Relaxed crystal structures

MoAs2Te2 (P3m1), relaxed in optB86b-vdW:
{"group": "P3m1", "cell": {"a": 3.57, "c": 11.552}, "sites": [["Mo", "1a", 0, 0, 0], ["Te", "1b", "1/3", "2/3", 0.1561], ["Te", "1b", "1/3", "2/3", 0.8443], ["As", "1a", 0, 0, 0.4326], ["As", "1c", "2/3", "1/3", 0.5533]]}

WAs2Te2 (P3m1), relaxed in optB86b-vdW:
{"group": "P3m1", "cell": {"a": 3.567, "c": 11.643}, "sites": [["W", "1a", 0, 0, 0], ["Te", "1b", "1/3", "2/3", 0.1554], ["Te", "1b", "1/3", "2/3", 0.8449], ["As", "1a", 0, 0, 0.4323], ["As", "1c", "2/3", "1/3", 0.5521]]}

W3MoAs8Te8 (R3m), relaxed in optB86b-vdW:
{"group": "R3m", "cell": {"a": 7.123, "c": 34.468}, "sites": [["Mo", "3a", 0, 0, -0.0007], ["W", "9b", 0.5005, 0.4995, -0.0007], ["Te", "3a", 0, 0, 0.385], ["Te", "3a", 0, 0, 0.2802], ["Te", "9b", 0.8336, 0.1664, 0.0518], ["Te", "9b", 0.8336, 0.1664, 0.9468], ["As", "3a", 0, 0, 0.1453], ["As", "9b", 0.5, 0.5, 0.1452], ["As", "3a", 0, 0, 0.8525], ["As", "9b", 0.1668, 0.8332, 0.1859]]}

W4Mo3As14Te14 (P3), relaxed in optB86b-vdW:
{"group": "P3", "cell": {"a": 9.4, "c": 12.336}, "sites": [["W", "1a", 0, 0, 0], ["W", "3d", 0.142, 0.4292, 0.0003], ["Mo", "3d", 0.8567, 0.5714, -0.0005], ["Te", "1b", "1/3", "2/3", 0.1476], ["Te", "3d", 0.4776, 0.0958, 0.1462], ["Te", "3d", 0.1905, 0.2379, 0.1468], ["Te", "1b", "1/3", "2/3", 0.8529], ["Te", "3d", 0.4767, 0.0957, 0.8527], ["Te", "3d", 0.1899, 0.2391, 0.8538], ["As", "1a", 0, 0, 0.4359], ["As", "3d", 0.4323, 0.1451, 0.4461], ["As", "3d", 0.5701, 0.8567, 0.4429], ["As", "1c", "2/3", "1/3", 0.5638], ["As", "3d", 0.0963, 0.4764, 0.5579], ["As", "3d", 0.2343, 0.1878, 0.5539]]}

MoAs2Te2 (P3), relaxed in optB86b-vdW:
{"group": "P3", "cell": {"a": 9.399, "c": 12.339}, "sites": [["Mo", "1a", 0, 0, 0], ["Mo", "3d", 0.1433, 0.4297, 0.0003], ["Mo", "3d", 0.857, 0.5719, -0.0005], ["Te", "1b", "1/3", "2/3", 0.1475], ["Te", "3d", 0.4771, 0.0951, 0.1457], ["Te", "3d", 0.1903, 0.2376, 0.1466], ["Te", "1b", "1/3", "2/3", 0.853], ["Te", "3d", 0.4762, 0.095, 0.8531], ["Te", "3d", 0.1897, 0.239, 0.854], ["As", "1a", 0, 0, 0.4358], ["As", "3d", 0.4325, 0.1453, 0.446], ["As", "3d", 0.5702, 0.8568, 0.4427], ["As", "1c", "2/3", "1/3", 0.5639], ["As", "3d", 0.0963, 0.4764, 0.5577], ["As", "3d", 0.2344, 0.1878, 0.5538]]}

W2As4Te3Se (R3m), relaxed in optB86b-vdW:
{"group": "R3m", "cell": {"a": 7.045, "c": 34.378}, "sites": [["W", "3a", 0, 0, 0], ["W", "9b", 0.4927, 0.5073, -0.0002], ["Se", "3a", 0, 0, 0.3816], ["Se", "3a", 0, 0, 0.2847], ["Te", "9b", 0.8322, 0.1678, 0.0524], ["Te", "9b", 0.8326, 0.1674, 0.9473], ["As", "3a", 0, 0, 0.1454], ["As", "9b", 0.4976, 0.5024, 0.1458], ["As", "3a", 0, 0, 0.8522], ["As", "9b", 0.1653, 0.8347, 0.1871]]}

Nb2MoSiTe6 (Pnma), relaxed in optB86b-vdW:
{"group": "Pnma", "cell": {"a": 6.297, "b": 14.255, "c": 11.376}, "sites": [["Mo", "4c", 0.3248, 0.25, 0.3346], ["Nb", "4c", 0.8031, 0.25, 0.4631], ["Nb", "4c", 0.0285, 0.25, 0.6866], ["Si", "4c", 0.421, 0.25, 0.5737], ["Te", "8d", 0.6434, 0.1178, 0.3125], ["Te", "8d", 0.143, 0.121, 0.494], ["Te", "8d", 0.6995, 0.1171, 0.6536]]}

WMoAs4Te4 (Pmma), relaxed in optB86b-vdW:
{"group": "Pmma", "cell": {"a": 23.596, "b": 3.568, "c": 6.181}, "sites": [["W", "2e", 0.25, 0, 0.6678], ["Mo", "2f", 0.25, 0.5, 0.1663], ["Te", "4i", 0.1735, 0, 0.0007], ["Te", "4j", 0.1736, 0.5, 0.5], ["As", "4i", 0.0295, 0, 0.3332], ["As", "4j", 0.0297, 0.5, 0.8335]]}
